Relaxed structures: P6/mmm ScB2(11-20) on I-4 Cu2ZnSnS4(100)

3 cells of ScB2(11-20) on 1 of Cu2ZnSnS4(100), with [1-100] along [010]; the film is strained by +1.7% and −0.9% in the plane and +0.0% along its normal. The learned potential PET-MAD placed the film on the substrate, for up to three pairs of terminations. DFT then relaxed up to 6 Å on each side of the interface, with the rest of the substrate held and the rest of the film rigid, and the same atoms of each slab alone.

The interface (48 B, 18 Cu, 36 S, 24 Sc, 9 Sn and 9 Zn atoms), relaxed in r2SCAN+rVV10:
144
Lattice="5.3958 0 0 0 10.7689 0 0 0 50.4" pbc="T T F"
S 1.843 4.797 6.953
S 3.369 6.274 7.057
Sn 2.123 8.341 8.167
Zn 5.387 5.524 8.343
Cu 2.264 3.329 8.543
Cu 0.347 10.395 8.933
S 1.499 1.409 9.476
S 4.068 4.079 9.628
S 4.008 9.297 9.641
S 1.252 6.74 9.851
Cu 2.706 5.37 10.946
Zn 2.773 10.751 10.939
Sn 0.036 2.68 11.031
Cu 5.345 8.118 11.094
S 4.066 6.667 12.298
S 1.294 9.521 12.308
S 4.011 1.289 12.424
S 1.458 4.083 12.407
Cu 0 0 13.703
Cu 2.698 2.692 13.703
Zn 0 5.385 13.703
Sn 2.698 8.077 13.703
S 1.393 1.3 14.974
S 3.968 4.085 15.009
S 1.305 6.684 15.131
S 4.125 9.469 15.096
Zn 2.698 0 16.401
Sn 0 2.692 16.401
Cu 2.698 5.385 16.401
Cu 0 8.077 16.401
S 4.091 6.684 17.672
S 1.27 9.469 17.706
S 4.003 1.3 17.829
S 1.428 4.085 17.794
Cu 0 0 19.099
Cu 2.698 2.692 19.099
Zn 0 5.385 19.099
Sn 2.698 8.077 19.099
S 1.393 1.3 20.37
S 3.968 4.085 20.404
S 1.305 6.684 20.527
S 4.125 9.469 20.492
Zn 2.698 0 21.797
Sn 0 2.692 21.797
Cu 2.698 5.385 21.797
Cu 0 8.077 21.797
S 4.091 6.684 23.068
S 1.27 9.469 23.102
S 4.003 1.3 23.225
S 1.428 4.085 23.19
Cu 0 0 24.495
Cu 2.698 2.692 24.495
Zn 0 5.385 24.495
Sn 2.698 8.077 24.495
S 1.43 1.278 25.734
S 3.959 4.076 25.784
S 1.241 6.753 25.924
S 4.145 9.465 25.883
Sn 5.348 2.59 27.121
Cu 2.626 5.382 27.088
Zn 2.692 10.729 27.196
Cu 0.03 8.186 27.347
S 3.928 6.766 28.352
S 1.379 4.057 28.482
S 4.148 1.12 28.626
S 1.403 9.521 28.631
Cu 2.87 2.749 29.355
Zn 5.316 5.471 29.501
Sn 3.29 8.451 30.158
Cu 1.049 10.671 30.549
S 4.179 3.759 30.9
S 0.911 7.199 30.875
Sc 5.154 1.835 32.304
Sc 5.125 9.018 32.355
B 1.587 0.093 32.51
Sc 5.139 5.519 32.46
B 3.252 3.742 32.583
B 1.637 7.218 32.639
B 3.236 0.077 32.66
B 3.319 7.272 32.685
B 1.61 3.707 32.761
B 0.633 0.097 34.02
B 4.26 0.086 34.006
Sc 2.437 1.875 34.064
B 0.604 3.678 34.059
B 4.229 3.683 34.053
Sc 2.451 5.495 34.118
B 0.642 7.271 34.067
B 4.266 7.28 34.088
Sc 2.431 9.064 34.078
B 1.538 0.094 35.609
B 3.337 0.093 35.621
Sc 5.135 1.879 35.607
B 3.337 3.673 35.626
Sc 5.137 5.481 35.644
B 1.548 7.279 35.638
Sc 5.142 9.072 35.614
B 1.538 3.675 35.653
B 3.353 7.284 35.66
B 0.639 0.093 37.188
B 4.25 0.093 37.189
Sc 2.439 1.885 37.185
B 0.63 3.677 37.203
B 4.244 3.679 37.195
Sc 2.44 5.479 37.191
B 0.638 7.278 37.2
B 4.249 7.281 37.212
Sc 2.446 9.07 37.19
B 1.542 0.094 38.761
B 3.341 0.094 38.761
Sc 5.139 1.889 38.761
B 1.542 3.683 38.761
B 3.341 3.683 38.761
Sc 5.139 5.478 38.761
B 1.542 7.273 38.761
B 3.341 7.273 38.761
Sc 5.139 9.068 38.761
B 0.645 0.092 40.309
B 4.239 0.092 40.311
Sc 2.442 1.889 40.327
B 0.645 3.682 40.309
B 4.239 3.682 40.311
Sc 2.442 5.479 40.327
B 0.645 7.271 40.309
B 4.239 7.271 40.311
Sc 2.442 9.069 40.327
Sc 5.139 1.888 41.836
Sc 5.139 5.477 41.836
Sc 5.139 9.067 41.836
B 1.568 0.091 41.896
B 3.317 0.092 41.895
B 1.568 3.681 41.896
B 3.317 3.682 41.895
B 1.568 7.271 41.896
B 3.317 7.271 41.895
B 0.548 0.095 43.269
B 4.333 0.094 43.273
B 0.548 3.684 43.269
B 4.333 3.683 43.273
B 0.548 7.274 43.269
B 4.333 7.273 43.273
Sc 2.445 1.887 43.498
Sc 2.445 5.477 43.498
Sc 2.445 9.067 43.498

The strained slab of P6/mmm ScB2(11-20) alone (48 B and 24 Sc atoms), relaxed in r2SCAN+rVV10:
72
Lattice="5.3958 0 0 0 10.7689 0 0 0 25.6" pbc="T T F"
Sc 5.162 1.901 7.206
Sc 5.162 5.491 7.206
Sc 5.162 9.081 7.206
B 1.653 0.106 7.473
B 3.272 0.106 7.474
B 1.653 3.696 7.473
B 3.272 3.696 7.474
B 1.653 7.286 7.474
B 3.272 7.286 7.474
B 0.641 0.106 8.868
B 4.285 0.106 8.868
Sc 2.463 1.901 8.901
B 0.641 3.696 8.868
B 4.285 3.696 8.868
Sc 2.463 5.491 8.901
B 0.641 7.286 8.868
B 4.285 7.286 8.868
Sc 2.463 9.081 8.901
Sc 5.161 1.901 10.428
Sc 5.161 5.491 10.428
Sc 5.161 9.08 10.428
B 1.565 0.106 10.458
B 3.36 0.106 10.458
B 1.565 3.696 10.458
B 3.36 3.696 10.458
B 1.565 7.286 10.458
B 3.361 7.286 10.458
B 0.656 0.106 12.015
B 4.27 0.106 12.015
Sc 2.463 1.901 12.012
B 0.656 3.696 12.015
B 4.27 3.696 12.015
Sc 2.463 5.491 12.012
B 0.656 7.286 12.015
B 4.27 7.286 12.015
Sc 2.463 9.081 12.012
B 1.564 0.106 13.579
B 3.362 0.106 13.579
Sc 5.161 1.901 13.579
B 1.564 3.696 13.579
B 3.362 3.696 13.579
Sc 5.161 5.491 13.579
B 1.564 7.286 13.579
B 3.362 7.286 13.579
Sc 5.161 9.081 13.579
B 0.666 0.105 15.128
B 4.261 0.105 15.129
Sc 2.463 1.902 15.145
B 0.666 3.694 15.128
B 4.261 3.695 15.129
Sc 2.463 5.492 15.145
B 0.666 7.284 15.128
B 4.261 7.284 15.129
Sc 2.463 9.081 15.145
B 1.589 0.104 16.714
B 3.338 0.105 16.713
Sc 5.161 1.9 16.654
B 1.589 3.694 16.714
B 3.338 3.694 16.713
Sc 5.161 5.49 16.654
B 1.589 7.283 16.714
B 3.338 7.284 16.713
Sc 5.161 9.08 16.654
B 0.57 0.108 18.087
B 4.355 0.106 18.092
B 0.57 3.697 18.087
B 4.355 3.696 18.092
B 0.57 7.287 18.087
B 4.355 7.286 18.092
Sc 2.466 1.9 18.316
Sc 2.466 5.49 18.316
Sc 2.466 9.079 18.316

The interface (48 B, 18 Cu, 36 S, 24 Sc, 9 Sn and 9 Zn atoms), relaxed in r2SCAN+rVV10:
144
Lattice="5.3958 0 0 0 10.7689 0 0 0 50.4" pbc="T T F"
S 1.429 9.623 6.909
S 3.938 6.584 6.974
Sn 2.661 8.156 8.223
Cu 0.255 10.191 8.615
Zn 5.148 5.97 8.673
Cu 2.686 2.675 9.441
S 1.24 1.166 9.767
S 4.138 4.163 9.819
S 1.423 6.748 9.917
S 4.058 9.38 9.897
Cu 2.729 5.372 11.194
Cu 0.019 8.05 11.178
Zn 2.709 10.719 11.191
Sn 0.029 2.676 11.282
S 4.102 6.687 12.493
S 1.262 9.462 12.532
S 1.463 4.11 12.628
S 3.975 1.28 12.656
Cu 0 0 13.92
Cu 2.698 2.692 13.92
Zn 0 5.385 13.92
Sn 2.698 8.077 13.92
S 1.393 1.3 15.19
S 3.968 4.085 15.225
S 1.305 6.684 15.347
S 4.125 9.469 15.313
Zn 2.698 0 16.618
Sn 0 2.692 16.618
Cu 2.698 5.385 16.618
Cu 0 8.077 16.618
S 4.091 6.684 17.888
S 1.27 9.469 17.923
S 4.003 1.3 18.045
S 1.428 4.085 18.011
Cu 0 0 19.316
Cu 2.698 2.692 19.316
Zn 0 5.385 19.316
Sn 2.698 8.077 19.316
S 1.393 1.3 20.586
S 3.968 4.085 20.621
S 1.305 6.684 20.743
S 4.125 9.469 20.709
Zn 2.698 0 22.014
Sn 0 2.692 22.014
Cu 2.698 5.385 22.014
Cu 0 8.077 22.014
S 4.091 6.684 23.284
S 1.27 9.469 23.319
S 4.003 1.3 23.441
S 1.428 4.085 23.407
Cu 0 0 24.712
Cu 2.698 2.692 24.712
Zn 0 5.385 24.712
Sn 2.698 8.077 24.712
S 1.479 1.218 25.967
S 3.996 4.055 25.994
S 1.251 6.706 26.107
S 4.134 9.477 26.118
Sn 0.08 2.619 27.331
Cu 2.522 5.244 27.298
Cu 0.018 8.119 27.463
Zn 2.781 10.767 27.551
S 3.942 6.644 28.403
S 4.038 1.486 28.809
S 1.385 9.335 28.794
S 1.258 4.141 28.885
Zn 4.407 4.7 29.637
Sn 2.795 7.726 30.28
Cu 0.743 10.311 30.688
Cu 2.436 3.728 30.838
S 0.442 6.83 30.973
S 3.691 10.365 30.969
Sc 4.837 1.482 32.317
Sc 4.818 4.969 32.435
Sc 4.817 8.671 32.474
B 1.307 3.261 32.645
B 2.952 3.28 32.694
B 1.254 6.863 32.682
B 2.929 6.941 32.682
B 2.95 10.43 32.695
B 1.247 10.461 32.68
Sc 2.114 1.474 34.108
B 0.323 3.261 34.07
B 3.947 3.276 34.075
Sc 2.122 5.066 34.119
B 0.301 6.852 34.109
B 3.933 6.865 34.067
B 0.296 10.461 34.12
B 3.93 10.464 34.119
Sc 2.098 8.685 34.159
Sc 4.816 1.481 35.658
B 1.226 3.266 35.672
B 3.02 3.265 35.668
Sc 4.819 5.058 35.659
B 1.213 6.855 35.675
B 3.012 6.856 35.665
Sc 4.814 8.666 35.684
B 1.214 10.461 35.694
B 3.015 10.465 35.683
Sc 2.118 1.479 37.239
B 0.317 3.269 37.233
B 3.928 3.271 37.231
Sc 2.12 5.065 37.236
B 0.315 6.859 37.237
B 3.928 6.86 37.232
Sc 2.121 8.658 37.238
B 0.313 10.455 37.249
B 3.925 10.456 37.244
Sc 4.817 1.477 38.805
B 1.219 3.272 38.805
B 3.018 3.272 38.805
Sc 4.817 5.067 38.805
B 1.219 6.861 38.805
B 3.018 6.861 38.805
Sc 4.817 8.656 38.805
B 1.219 10.451 38.805
B 3.018 10.451 38.805
Sc 2.119 1.478 40.371
B 0.322 3.27 40.353
B 3.916 3.27 40.355
Sc 2.119 5.067 40.371
B 0.322 6.86 40.353
B 3.916 6.86 40.355
Sc 2.119 8.657 40.371
B 0.322 10.449 40.353
B 3.916 10.45 40.355
Sc 4.816 1.476 41.88
B 1.245 3.269 41.94
B 2.994 3.27 41.938
Sc 4.816 5.066 41.88
B 1.245 6.859 41.94
B 2.994 6.86 41.938
Sc 4.816 8.655 41.88
B 1.245 10.449 41.94
B 2.994 10.449 41.938
B 0.226 3.273 43.313
B 4.011 3.272 43.317
B 0.226 6.863 43.313
B 4.011 6.862 43.317
B 0.226 10.452 43.313
B 4.011 10.451 43.317
Sc 2.122 1.476 43.541
Sc 2.122 5.065 43.541
Sc 2.122 8.655 43.541
